Relaxed structures: P213 CoSi(100) on Fm-3m LaP(100)

1 cell of CoSi(100) on 1 of LaP(100), with [001] along [011]; the film is strained by −2.2% and −2.2% in the plane and +2.1% along its normal. The learned potential PET-MAD placed the film on the substrate, for up to three pairs of terminations. DFT then relaxed up to 6 Å on each side of the interface, with the rest of the substrate held and the rest of the film rigid, and the same atoms of each slab alone.

The interface (12 Co, 8 La, 8 P and 12 Si atoms), relaxed in r2SCAN+rVV10:
40
Lattice="4.2778 0 0 0 4.2778 0 0 0 50.4" pbc="T T F"
P 4.277 0.009 7.664
La 2.141 2.151 7.715
P 2.133 2.144 10.626
La 0.003 0.008 10.658
P 0 0 13.638
La 2.139 2.139 13.638
La 0 0 16.663
P 2.139 2.139 16.663
P 0 0 19.688
La 2.139 2.139 19.688
La 0 0 22.713
P 2.139 2.139 22.713
La 2.146 2.135 25.707
P 0.007 4.27 25.709
La 0.001 4.262 28.676
P 2.144 2.113 28.763
Co 1.536 1.213 30.845
Si 2.33 3.331 30.861
Si 3.691 1.153 31.655
Co 0.232 3.33 31.794
Co 2.387 2.435 33.047
Si 1.538 0.345 33.091
Si 0.21 2.462 33.937
Co 3.624 0.28 33.986
Co 1.498 1.166 35.285
Si 2.35 3.262 35.341
Si 3.671 1.126 36.165
Co 0.252 3.305 36.215
Co 2.385 2.415 37.518
Si 1.525 0.323 37.57
Co 3.626 0.281 38.433
Si 0.203 2.463 38.391
Co 1.483 1.169 39.707
Si 2.347 3.269 39.786
Si 3.672 1.118 40.624
Co 0.251 3.301 40.606
Co 2.348 2.418 41.891
Si 1.506 0.31 42.134
Co 3.651 0.261 42.747
Si 0.179 2.398 42.817

The strained slab of P213 CoSi(100) alone (12 Co and 12 Si atoms), relaxed in r2SCAN+rVV10:
24
Lattice="4.2778 0 0 0 4.2778 0 0 0 25.6" pbc="T T F"
Si 2.339 3.354 6.84
Co 1.531 1.217 6.883
Si 3.673 1.156 7.514
Co 0.226 3.329 7.728
Si 1.55 0.346 9.025
Co 2.408 2.445 9.01
Co 3.641 0.289 9.92
Si 0.228 2.468 9.865
Co 1.512 1.17 11.222
Si 2.366 3.268 11.273
Si 3.686 1.133 12.099
Co 0.268 3.313 12.149
Si 1.54 0.33 13.504
Co 2.401 2.422 13.451
Si 0.219 2.471 14.325
Co 3.641 0.288 14.366
Co 1.498 1.177 15.64
Si 2.362 3.277 15.72
Co 0.266 3.309 16.54
Si 3.688 1.125 16.558
Co 2.364 2.425 17.825
Si 1.521 0.318 18.068
Co 3.666 0.268 18.68
Si 0.195 2.405 18.75
